Relaxed structures: I4/mmm OsAl2(001) on Fm-3m NaF(100)

5 cells of OsAl2(001) on 5 of NaF(100), with [210] along [01-3]; the film is strained by +2.1% and +2.1% in the plane and −1.2% along its normal. The learned potential PET-MAD placed the film on the substrate, for up to three pairs of terminations. DFT then relaxed up to 6 Å on each side of the interface, with the rest of the substrate held and the rest of the film rigid, and the same atoms of each slab alone.

The interface (60 Al, 40 F, 40 Na and 30 Os atoms), relaxed in r2SCAN+rVV10:
170
Lattice="3.2144 6.4288 0 -6.4288 3.2144 0 0 0 56" pbc="T T F"
F -6.427 3.213 7.044
F -3.212 3.213 7.044
F 0.002 3.213 7.044
F -3.212 6.427 7.044
F 0.002 6.427 7.044
Na -1.607 1.605 7.08
Na -4.821 4.819 7.08
Na -1.607 4.819 7.08
Na 1.608 4.819 7.08
Na -1.607 8.033 7.08
F -1.6 1.611 9.361
Na -6.423 3.217 9.355
Na -3.209 3.217 9.355
Na 0.006 3.217 9.355
F -4.814 4.825 9.361
F -1.6 4.825 9.361
F 1.615 4.825 9.361
Na -3.209 6.432 9.355
Na 0.006 6.432 9.355
F -1.6 8.04 9.361
F 0 0 11.649
Na -1.607 1.607 11.649
F -3.214 3.214 11.649
F 0 3.214 11.649
Na -4.822 4.822 11.649
Na -1.607 4.822 11.649
Na 1.607 4.822 11.649
F -3.214 6.429 11.649
F 0 6.429 11.649
Na -1.607 8.036 11.649
Na 0 0 13.922
F -1.607 1.607 13.922
Na -3.214 3.214 13.922
Na 0 3.214 13.922
F -4.822 4.822 13.922
F -1.607 4.822 13.922
F 1.607 4.822 13.922
Na -3.214 6.429 13.922
Na 0 6.429 13.922
F -1.607 8.036 13.922
F 0 0 16.195
Na -1.607 1.607 16.195
F -3.214 3.214 16.195
F 0 3.214 16.195
Na -4.822 4.822 16.195
Na -1.607 4.822 16.195
Na 1.607 4.822 16.195
F -3.214 6.429 16.195
F 0 6.429 16.195
Na -1.607 8.036 16.195
F -1.614 1.615 18.468
Na -3.218 3.22 18.502
Na -0.001 3.212 18.502
F -4.824 4.823 18.486
F -1.606 4.817 18.468
F 1.596 4.817 18.477
Na -3.216 6.433 18.477
Na -0.003 6.43 18.484
Na 3.211 6.428 18.478
F -1.602 8.044 18.477
F -0.019 0.043 20.736
Na -1.61 1.573 20.715
Na -1.614 4.865 20.717
F -3.205 6.394 20.733
Na -4.825 4.826 20.783
Na 1.637 4.808 20.765
F -0.004 6.433 20.783
Na -1.647 8.056 20.765
F -3.132 3.207 20.871
F -0.093 3.229 20.871
F -4.827 4.827 22.931
F 1.593 4.902 22.898
F -1.608 7.966 22.897
Na -3.345 3.152 23.236
Na 0.115 3.283 23.234
Na -0.003 6.438 23.176
Na -3.141 9.604 23.347
Na -3.304 6.483 23.363
F -1.741 1.359 24.041
F -1.487 5.107 24.049
Al -1.879 1.128 25.928
Al -1.347 5.348 25.929
Al 0.621 2.92 26.103
Al -3.855 3.561 26.103
Al -3.222 8.066 26.085
Os 0.94 5.183 27.338
Os -0.958 7.73 27.339
Os 0.298 0.678 27.373
Os -1.616 3.24 27.425
Os -3.53 5.804 27.367
Al -1.951 0.976 28.644
Al -1.281 5.506 28.643
Al 0.647 2.935 28.689
Al -3.877 3.548 28.689
Al -3.223 8.062 28.67
Al 0.3 0.673 30.089
Al -1.615 3.241 30.088
Al 0.954 5.18 30.091
Al -3.53 5.809 30.089
Al -0.971 7.731 30.091
Os -1.936 0.991 31.423
Os 0.635 2.919 31.423
Os -3.865 3.562 31.423
Os -1.294 5.491 31.423
Os -3.222 8.062 31.423
Al 0.313 0.668 32.751
Al -1.616 3.24 32.751
Al 0.956 5.169 32.751
Al -3.545 5.811 32.751
Al -0.973 7.74 32.751
Al -1.937 0.991 34.183
Al 0.634 2.919 34.183
Al -3.866 3.562 34.183
Al -1.295 5.491 34.183
Al -3.223 8.062 34.183
Os 0.314 0.669 35.514
Os -1.615 3.241 35.514
Os 0.957 5.169 35.514
Os -3.544 5.812 35.514
Os -0.972 7.741 35.514
Al -1.937 0.99 36.842
Al 0.634 2.919 36.842
Al -3.866 3.561 36.842
Al -1.295 5.49 36.842
Al -3.223 8.062 36.842
Al 0.313 0.669 38.274
Al -1.616 3.241 38.274
Al 0.956 5.169 38.274
Al -3.545 5.812 38.274
Al -0.973 7.741 38.274
Os -1.936 0.991 39.605
Os 0.635 2.919 39.605
Os -3.865 3.562 39.605
Os -1.294 5.491 39.605
Os -3.222 8.062 39.605
Al 0.313 0.668 40.933
Al -1.616 3.24 40.933
Al 0.956 5.169 40.933
Al -3.545 5.811 40.933
Al -0.973 7.74 40.933
Al -1.937 0.991 42.365
Al 0.634 2.919 42.365
Al -3.866 3.562 42.365
Al -1.295 5.491 42.365
Al -3.223 8.062 42.365
Os 0.314 0.669 43.695
Os -1.615 3.241 43.695
Os 0.957 5.169 43.695
Os -3.544 5.812 43.695
Os -0.972 7.741 43.695
Al -1.938 0.99 44.993
Al 0.634 2.919 44.993
Al -3.866 3.562 44.993
Al -1.295 5.49 44.993
Al -3.224 8.062 44.993
Al 0.313 0.669 46.427
Al -1.615 3.241 46.427
Al 0.956 5.17 46.427
Al -3.544 5.813 46.427
Al -0.972 7.741 46.427
Os -1.937 0.989 47.747
Os 0.635 2.918 47.747
Os -3.866 3.561 47.747
Os -1.294 5.489 47.747
Os -3.223 8.061 47.747
Al 0.312 0.669 49.018
Al -1.616 3.241 49.018
Al 0.955 5.169 49.018
Al -3.545 5.812 49.018
Al -0.973 7.741 49.018

The strained slab of I4/mmm OsAl2(001) alone (60 Al and 30 Os atoms), relaxed in r2SCAN+rVV10:
90
Lattice="3.2144 6.4288 0 -6.4288 3.2144 0 0 0 36" pbc="T T F"
Al -1.937 0.995 6.494
Al 0.635 2.924 6.494
Al -3.865 3.567 6.494
Al -1.294 5.495 6.494
Al -3.223 8.067 6.494
Os 0.313 0.674 7.789
Os -1.615 3.245 7.789
Os 0.956 5.174 7.789
Os -3.544 5.817 7.789
Os -0.972 7.745 7.789
Al -1.937 0.995 9.12
Al 0.635 2.924 9.12
Al -3.865 3.567 9.12
Al -1.294 5.495 9.12
Al -3.223 8.067 9.12
Al 0.313 0.674 10.537
Al -1.615 3.246 10.537
Al 0.956 5.174 10.537
Al -3.544 5.817 10.537
Al -0.972 7.746 10.537
Os -1.937 0.996 11.864
Os 0.635 2.924 11.864
Os -3.865 3.567 11.864
Os -1.294 5.496 11.864
Os -3.223 8.067 11.864
Al 0.312 0.673 13.192
Al -1.616 3.245 13.192
Al 0.955 5.174 13.192
Al -3.545 5.816 13.192
Al -0.973 7.745 13.192
Al -1.938 0.996 14.624
Al 0.634 2.924 14.624
Al -3.866 3.567 14.624
Al -1.295 5.496 14.624
Al -3.224 8.067 14.624
Os 0.313 0.674 15.955
Os -1.615 3.246 15.955
Os 0.956 5.174 15.955
Os -3.544 5.817 15.955
Os -0.973 7.746 15.955
Al -1.938 0.995 17.283
Al 0.634 2.924 17.283
Al -3.866 3.566 17.283
Al -1.295 5.495 17.283
Al -3.224 8.067 17.283
Al 0.312 0.674 18.715
Al -1.616 3.246 18.715
Al 0.955 5.174 18.715
Al -3.545 5.817 18.715
Al -0.973 7.746 18.715
Os -1.937 0.996 20.046
Os 0.635 2.924 20.046
Os -3.865 3.567 20.046
Os -1.294 5.496 20.046
Os -3.223 8.067 20.046
Al 0.312 0.673 21.374
Al -1.616 3.245 21.374
Al 0.955 5.174 21.374
Al -3.545 5.816 21.374
Al -0.973 7.745 21.374
Al -1.938 0.996 22.806
Al 0.634 2.924 22.806
Al -3.866 3.567 22.806
Al -1.295 5.496 22.806
Al -3.224 8.067 22.806
Os 0.313 0.674 24.137
Os -1.615 3.246 24.137
Os 0.956 5.174 24.137
Os -3.544 5.817 24.137
Os -0.973 7.746 24.137
Al -1.938 0.995 25.434
Al 0.633 2.924 25.434
Al -3.867 3.567 25.434
Al -1.295 5.495 25.434
Al -3.224 8.067 25.434
Al 0.313 0.674 26.868
Al -1.616 3.246 26.868
Al 0.956 5.175 26.868
Al -3.544 5.818 26.868
Al -0.973 7.746 26.868
Os -1.937 0.994 28.188
Os 0.634 2.923 28.188
Os -3.866 3.566 28.188
Os -1.294 5.494 28.188
Os -3.223 8.066 28.188
Al 0.312 0.674 29.46
Al -1.617 3.246 29.46
Al 0.955 5.174 29.46
Al -3.545 5.817 29.46
Al -0.974 7.746 29.46
